Relaxed structures from a DFT study of a free-standing (010) film of 9 cation layers cut from θ (C2/m) Al2O3; indexed on a 11.8 × 2.9 × 5.6 Å cell, bare

They can include metastable forms, forms that only their symmetry keeps from distorting, and reference structures, such as a clean host or a free molecule. Many lattices were held, and may come from another functional. Learned potentials proposed many of the starting structures, and made any amorphous part.

A film (36 Al and 54 O atoms), relaxed in r2SCAN+rVV10:
90
Lattice="5.6099 0 0 2.7547 11.4199 0 0 0 28.6" pbc="T T F"
O 5.987 1.89 7.003
Al 0.357 0.529 7.982
Al 5.787 3.099 8.21
O 4.251 10.738 8.313
O 7.131 11.131 8.439
O 1.55 4.187 8.461
O 4.318 3.829 8.563
O 6.641 7.647 8.579
Al 7.006 5.878 8.88
Al 7.005 9.396 8.865
O 5.717 1.638 9.629
Al 3.028 3.85 9.711
Al 4.073 0.909 9.814
O 2.797 5.83 9.915
Al 4.143 10.252 9.944
O 2.72 1.975 9.954
O 5.662 5.837 10.024
O 2.645 9.35 10.124
O 5.678 9.366 10.099
Al 5.603 7.557 10.285
Al 1.352 1.785 11.215
O 1.422 3.691 11.331
O 4.002 3.901 11.346
Al 5.556 4.676 11.343
O 4.199 11.311 11.343
O 6.918 11.412 11.337
Al 2.824 6.733 11.398
O 4.332 7.611 11.533
O 6.911 7.696 11.568
Al 7.091 9.599 11.603
O 5.768 1.774 12.711
Al 2.812 3.893 12.736
Al 4.196 1.021 12.783
O 2.673 1.951 12.788
O 5.624 5.659 12.835
O 2.722 5.766 12.858
O 5.707 9.451 12.924
Al 4.189 10.406 12.872
Al 5.526 7.506 13.002
O 2.644 9.59 12.98
Al 1.308 1.786 14.172
O 1.473 3.714 14.219
O 4.015 3.853 14.213
O 4.139 0.055 14.267
Al 5.563 4.673 14.277
Al 2.788 6.743 14.324
O 4.213 11.361 14.334
O 4.337 7.563 14.387
O 6.879 7.702 14.381
Al 7.044 9.629 14.428
O 5.707 1.826 15.62
Al 2.825 3.91 15.599
Al 4.162 1.01 15.728
O 2.645 1.965 15.676
O 5.63 5.649 15.743
O 2.728 5.756 15.765
O 5.679 9.464 15.813
Al 4.155 10.395 15.817
Al 5.54 7.522 15.864
O 2.583 9.642 15.889
Al 1.26 1.817 16.997
O 1.441 3.72 17.032
O 4.019 3.804 17.067
Al 5.527 4.682 17.203
O 1.434 0.004 17.263
O 4.153 0.105 17.258
Al 2.796 6.74 17.257
O 4.35 7.515 17.254
O 6.93 7.725 17.27
Al 7 9.631 17.385
Al 2.749 3.859 18.315
O 2.674 2.049 18.501
O 5.707 2.066 18.476
O 2.69 5.579 18.577
O 5.631 9.441 18.647
Al 4.209 1.164 18.656
O 5.555 5.585 18.686
Al 4.278 10.507 18.787
Al 5.323 7.566 18.89
O 2.634 9.778 18.972
Al 1.346 2.019 19.735
Al 1.346 5.538 19.72
O 1.711 3.768 20.021
O 4.033 7.588 20.037
O 6.801 7.228 20.139
O 1.22 0.285 20.162
O 4.101 0.679 20.287
Al 2.563 8.318 20.39
Al 7.994 10.888 20.619
O 2.362 9.526 21.597

A film (36 Al and 54 O atoms), relaxed in r2SCAN+rVV10:
90
Lattice="5.6099 0 0 2.7547 11.4199 0 0 0 28.6" pbc="T T F"
O 5.986 1.897 6.994
Al 0.358 0.535 7.971
Al 5.788 3.104 8.203
O 4.254 10.745 8.302
O 7.134 11.136 8.429
O 1.552 4.189 8.455
O 4.318 3.832 8.56
O 6.64 7.649 8.572
Al 7.006 5.878 8.875
Al 7.007 9.401 8.855
O 5.72 1.643 9.619
Al 3.031 3.856 9.71
Al 4.075 0.915 9.803
O 2.724 1.981 9.948
O 2.801 5.834 9.905
Al 4.145 10.259 9.933
O 5.667 5.838 10.023
O 2.648 9.355 10.113
O 5.68 9.372 10.089
Al 5.604 7.56 10.27
Al 1.354 1.795 11.206
O 1.429 3.698 11.324
O 4.006 3.907 11.346
Al 5.562 4.679 11.347
O 4.201 11.32 11.33
O 6.92 11.418 11.327
Al 2.826 6.736 11.388
O 4.334 7.612 11.518
O 6.912 7.699 11.557
Al 7.092 9.604 11.591
O 5.771 1.788 12.7
Al 2.818 3.902 12.74
Al 4.201 1.03 12.77
O 2.68 1.965 12.786
O 5.628 5.659 12.842
O 2.721 5.77 12.847
O 5.705 9.453 12.91
Al 4.19 10.415 12.857
Al 5.526 7.504 12.98
O 2.646 9.595 12.966
Al 1.312 1.807 14.164
O 1.481 3.73 14.223
O 4.02 3.875 14.227
O 4.143 0.064 14.252
Al 5.572 4.684 14.298
Al 2.777 6.737 14.316
O 4.217 11.379 14.312
O 4.328 7.548 14.359
O 6.871 7.695 14.367
Al 7.04 9.633 14.412
O 5.715 1.854 15.608
Al 2.842 3.92 15.62
Al 4.17 1.032 15.706
O 2.661 2.003 15.676
O 5.628 5.664 15.77
O 2.703 5.756 15.764
Al 5.511 7.532 15.815
O 5.669 9.443 15.772
Al 4.161 10.399 15.784
O 2.597 9.615 15.853
Al 1.266 1.829 16.991
O 1.447 3.74 17.07
O 4.045 3.869 17.125
O 1.473 0.024 17.203
O 4.164 0.099 17.196
O 4.274 7.496 17.201
Al 5.559 4.746 17.274
Al 2.729 6.695 17.273
O 6.876 7.705 17.302
Al 7.071 9.642 17.38
Al 2.754 3.842 18.358
O 2.708 2.017 18.487
O 5.717 2.024 18.479
Al 4.23 1.093 18.641
O 2.712 5.585 18.644
O 5.654 9.431 18.575
Al 5.271 7.609 18.696
Al 4.315 10.516 18.722
O 5.705 5.725 18.755
O 2.686 9.815 18.803
Al 1.373 1.926 19.724
Al 1.432 5.451 19.91
O 1.729 3.671 20.014
O 1.226 0.205 20.128
O 4.34 7.647 20.139
O 4.088 0.455 20.209
Al 8.003 10.644 20.456
O 1.726 6.657 21.047
Al 2.909 7.887 20.991
O 2.513 9.416 21.606

A film (36 Al and 54 O atoms), relaxed in r2SCAN+rVV10:
90
Lattice="5.6099 0 0 2.7547 11.4199 0 0 0 28.6" pbc="T T F"
O 5.837 2.009 6.979
O 6.627 4.767 7.54
Al 5.444 3.537 7.599
Al 0.348 0.779 8.126
O 4.262 10.966 8.369
O 4.016 3.777 8.456
O 7.126 11.22 8.459
O 6.628 7.749 8.575
Al 6.926 5.968 8.681
Al 6.982 9.497 8.861
O 5.671 1.61 9.781
O 2.656 5.699 9.834
Al 4.042 0.908 9.866
Al 3.089 3.816 9.902
Al 4.125 10.333 9.941
O 2.705 1.994 10.017
O 5.65 5.834 9.952
O 2.639 9.402 10.106
O 5.646 9.406 10.097
Al 5.604 7.58 10.225
Al 1.284 1.787 11.205
O 1.486 3.72 11.288
Al 5.634 4.728 11.329
Al 2.798 6.676 11.315
O 4.086 3.93 11.398
O 4.195 11.33 11.384
O 6.885 11.402 11.386
O 4.313 7.55 11.459
O 6.91 7.684 11.516
Al 7.091 9.597 11.595
O 5.766 1.817 12.734
Al 4.203 1.029 12.804
O 2.7 1.991 12.828
Al 2.857 3.896 12.79
O 5.661 5.664 12.841
O 2.73 5.759 12.818
O 5.694 9.419 12.906
Al 4.188 10.399 12.875
Al 5.514 7.5 12.957
O 2.644 9.572 12.976
Al 1.325 1.809 14.178
O 1.498 3.741 14.238
O 4.149 0.05 14.276
O 4.039 3.895 14.253
Al 5.593 4.696 14.304
Al 2.778 6.73 14.295
O 4.331 7.531 14.346
O 4.221 11.376 14.323
O 6.873 7.685 14.362
Al 7.046 9.617 14.421
O 5.727 1.853 15.624
Al 2.856 3.926 15.643
Al 4.183 1.027 15.725
O 2.677 2.006 15.693
O 5.641 5.666 15.781
O 2.71 5.761 15.758
Al 5.514 7.529 15.809
O 5.671 9.434 15.771
Al 4.168 10.397 15.796
O 2.604 9.608 15.865
Al 1.28 1.829 17.005
O 1.461 3.742 17.083
O 4.058 3.876 17.141
O 1.485 0.023 17.214
O 4.176 0.096 17.216
O 4.284 7.495 17.201
Al 5.573 4.75 17.285
Al 2.737 6.697 17.27
O 6.885 7.706 17.311
Al 7.086 9.638 17.395
Al 2.767 3.846 18.375
O 2.725 2.019 18.503
O 5.732 2.024 18.493
O 2.72 5.592 18.647
O 5.665 9.431 18.582
Al 4.246 1.093 18.659
Al 5.282 7.61 18.697
Al 4.329 10.518 18.734
O 5.715 5.727 18.766
O 2.7 9.816 18.819
Al 1.389 1.929 19.739
Al 1.445 5.458 19.919
O 1.744 3.677 20.025
O 1.245 0.206 20.141
O 4.354 7.649 20.143
O 4.109 0.459 20.23
Al 8.022 10.647 20.473
Al 2.927 7.889 21
O 1.744 6.659 21.06
O 2.534 9.417 21.621

A film (36 Al and 54 O atoms), relaxed in r2SCAN+rVV10:
90
Lattice="5.6099 0 0 2.7547 11.4199 0 0 0 28" pbc="T T F"
O 1.907 6.264 7.015
O 7.575 9.034 6.982
Al 2.876 7.643 7.246
O 4.337 7.632 8.096
O 1.401 0.201 8.163
O 4.13 0.276 8.168
O 1.784 3.602 8.302
Al 1.446 5.345 8.333
Al 7.106 10.017 8.263
Al 1.44 1.85 8.549
O 5.718 5.711 9.489
O 5.716 9.436 9.503
Al 4.209 10.491 9.455
Al 4.281 1.046 9.649
O 2.695 5.592 9.638
Al 5.245 7.557 9.563
O 2.653 9.654 9.644
O 2.77 2.001 9.849
O 5.755 1.999 9.793
Al 2.787 3.825 9.907
Al 5.598 4.746 11.003
Al 2.717 6.712 11.007
O 6.839 7.695 11.002
O 4.185 0.039 11.104
O 4.07 3.904 11.146
O 4.274 7.518 11.072
Al 7.075 9.596 11.068
O 4.235 11.359 11.06
Al 1.322 1.774 11.228
O 1.481 3.741 11.208
O 5.643 5.679 12.508
O 2.716 5.801 12.534
Al 5.498 7.522 12.52
O 5.682 9.416 12.505
O 2.609 9.546 12.543
Al 4.16 10.365 12.51
Al 4.195 0.998 12.557
O 5.747 1.81 12.604
O 2.689 1.983 12.593
Al 2.857 3.952 12.606
O 4.137 0.012 13.999
Al 1.339 1.779 13.999
O 1.509 3.759 13.999
O 4.052 3.92 13.999
Al 5.608 4.732 13.999
Al 2.78 6.778 13.999
O 4.347 7.553 13.999
O 6.855 7.691 13.999
Al 7.046 9.587 13.999
O 4.217 11.324 13.999
Al 4.195 0.998 15.442
O 5.747 1.81 15.394
O 2.69 1.983 15.405
Al 2.857 3.952 15.392
O 5.643 5.679 15.49
O 2.717 5.802 15.465
Al 5.498 7.522 15.478
O 5.682 9.416 15.493
O 2.61 9.546 15.455
Al 4.16 10.365 15.488
Al 1.323 1.774 16.77
O 1.482 3.741 16.79
O 4.186 0.04 16.895
O 4.071 3.904 16.851
O 4.275 7.518 16.926
Al 7.075 9.597 16.931
O 4.236 11.36 16.938
Al 5.599 4.746 16.995
Al 2.718 6.712 16.991
O 6.84 7.696 16.997
O 2.771 2.002 18.15
Al 2.788 3.826 18.091
O 5.756 2 18.206
Al 4.282 1.046 18.349
O 2.696 5.593 18.359
Al 5.247 7.557 18.434
O 2.655 9.655 18.355
O 5.719 5.711 18.508
O 5.718 9.437 18.496
Al 4.21 10.492 18.544
Al 1.44 1.852 19.449
O 1.785 3.603 19.697
Al 1.447 5.346 19.665
Al 7.109 10.018 19.736
O 1.403 0.202 19.835
O 4.131 0.277 19.83
O 4.34 7.632 19.901
Al 2.879 7.645 20.752
O 1.906 6.269 20.981
O 7.582 9.038 21.018

A film (36 Al and 54 O atoms), relaxed in r2SCAN+rVV10:
90
Lattice="5.6099 0 0 2.7547 11.4199 0 0 0 28.3" pbc="T T F"
O 0.877 2.061 7.006
Al 5.77 3.251 7.979
Al 1.492 1.108 8.256
O 4.241 3.83 8.312
O 1.525 4.317 8.327
O 4.222 10.847 8.279
O 6.951 11.123 8.3
O 6.582 7.7 8.452
Al 7.005 5.99 8.749
Al 6.946 9.469 8.711
Al 3.005 3.941 9.522
Al 4.229 0.87 9.561
O 5.798 1.762 9.579
O 2.695 1.858 9.556
O 2.811 5.888 9.772
Al 4.096 10.241 9.838
O 5.653 5.856 9.889
O 2.607 9.33 9.982
O 5.641 9.368 10.024
Al 5.573 7.58 10.159
Al 1.341 1.79 11.121
O 1.48 3.696 11.134
O 4.016 3.868 11.131
O 4.191 0.033 11.166
Al 5.578 4.664 11.177
O 4.185 11.326 11.233
Al 2.811 6.776 11.266
O 4.323 7.62 11.428
O 6.888 7.694 11.449
Al 7.059 9.621 11.436
Al 4.213 1.028 12.616
O 5.772 1.818 12.596
O 2.682 1.959 12.591
Al 2.839 3.903 12.565
O 5.627 5.638 12.675
O 2.734 5.767 12.704
Al 4.179 10.396 12.74
O 5.705 9.459 12.806
O 2.631 9.585 12.817
Al 5.531 7.498 12.862
Al 1.324 1.787 14.044
O 4.025 3.854 14.043
O 4.152 0.059 14.101
O 1.494 3.721 14.056
Al 5.577 4.667 14.124
Al 2.79 6.747 14.175
O 6.873 7.693 14.243
O 4.215 11.354 14.199
O 4.343 7.56 14.256
Al 7.043 9.626 14.256
Al 2.836 3.915 15.437
O 5.736 1.828 15.483
O 2.663 1.955 15.494
Al 4.188 1.017 15.559
O 5.633 5.646 15.595
O 2.74 5.776 15.624
Al 5.528 7.511 15.734
O 5.686 9.454 15.708
O 2.595 9.595 15.704
Al 4.155 10.385 15.684
Al 1.309 1.792 16.864
O 1.48 3.72 16.851
O 4.045 3.793 16.871
Al 5.557 4.637 17.033
O 4.183 0.088 17.066
Al 2.79 6.749 17.123
O 4.178 11.381 17.133
O 4.351 7.546 17.168
O 6.888 7.717 17.166
Al 7.028 9.623 17.179
Al 2.794 3.833 18.14
O 2.727 2.045 18.276
O 5.76 2.084 18.317
O 2.715 5.557 18.411
Al 4.272 1.172 18.461
O 5.557 5.526 18.527
O 5.674 9.555 18.743
O 2.571 9.652 18.72
Al 4.141 10.543 18.738
Al 5.364 7.473 18.776
Al 1.363 5.424 19.55
Al 1.422 1.944 19.588
O 1.786 3.713 19.847
O 1.415 0.291 20
O 4.145 0.566 20.02
O 6.844 7.096 19.973
O 4.129 7.583 19.987
Al 6.88 10.304 20.043
Al 2.6 8.159 20.323
O 7.494 9.352 21.294

A film (36 Al and 54 O atoms), relaxed in r2SCAN+rVV10:
90
Lattice="5.6099 0 0 2.7547 11.4199 0 0 0 28.2" pbc="T T F"
O 1.93 6.271 7.036
O 7.576 9.043 7.023
Al 2.887 7.657 7.277
O 4.345 7.653 8.133
O 1.408 0.207 8.197
O 4.138 0.286 8.204
O 1.786 3.612 8.329
Al 7.111 10.027 8.304
Al 1.455 5.36 8.354
Al 1.444 1.858 8.579
O 5.725 5.729 9.507
O 5.722 9.45 9.539
Al 4.213 10.499 9.492
Al 5.254 7.576 9.599
Al 4.286 1.055 9.686
O 2.699 5.606 9.667
O 2.658 9.665 9.685
O 5.761 2.006 9.825
O 2.774 2.011 9.878
Al 2.79 3.836 9.928
Al 5.604 4.762 11.016
Al 2.726 6.728 11.035
O 6.847 7.711 11.036
O 4.191 0.049 11.142
O 4.281 7.537 11.106
Al 7.083 9.609 11.115
O 4.24 11.364 11.099
O 1.485 3.753 11.232
O 4.077 3.918 11.163
Al 1.328 1.778 11.259
O 5.651 5.702 12.516
O 5.693 9.43 12.544
Al 4.2 1.002 12.598
O 5.753 1.812 12.637
O 2.693 1.985 12.619
Al 2.86 3.963 12.616
O 2.726 5.819 12.563
Al 5.508 7.544 12.562
O 2.615 9.554 12.594
Al 4.167 10.367 12.55
O 4.146 0.015 14.042
Al 1.344 1.77 14.027
O 1.512 3.766 14.01
O 4.059 3.924 13.997
Al 5.611 4.745 13.99
Al 2.802 6.804 14.025
O 4.365 7.588 14.048
O 6.873 7.714 14.048
O 4.218 11.317 14.044
Al 7.058 9.598 14.065
O 5.748 1.805 15.424
O 2.683 1.953 15.418
Al 2.851 3.964 15.378
Al 4.2 0.991 15.488
O 5.655 5.688 15.476
O 2.756 5.828 15.489
Al 4.162 10.37 15.544
Al 5.528 7.54 15.556
O 5.697 9.45 15.561
O 2.603 9.577 15.554
Al 1.331 1.789 16.791
O 1.497 3.735 16.759
O 4.064 3.824 16.781
Al 5.578 4.673 16.911
O 4.198 0.073 16.988
Al 2.804 6.778 17
O 4.366 7.569 17.022
O 6.895 7.731 17.041
Al 7.044 9.615 17.042
O 4.195 11.367 17.005
Al 2.816 3.85 18.054
O 2.752 2.055 18.179
O 5.781 2.083 18.23
O 2.724 5.579 18.287
Al 4.293 1.169 18.376
O 5.571 5.547 18.409
Al 5.386 7.496 18.634
O 2.584 9.648 18.601
O 5.687 9.554 18.627
Al 4.154 10.538 18.616
Al 1.375 5.447 19.432
Al 1.448 1.95 19.496
O 1.807 3.731 19.738
O 4.149 7.589 19.848
O 1.435 0.289 19.877
O 4.156 0.562 19.932
O 6.861 7.117 19.851
Al 6.887 10.298 19.93
Al 2.625 8.171 20.192
O 7.523 9.356 21.177
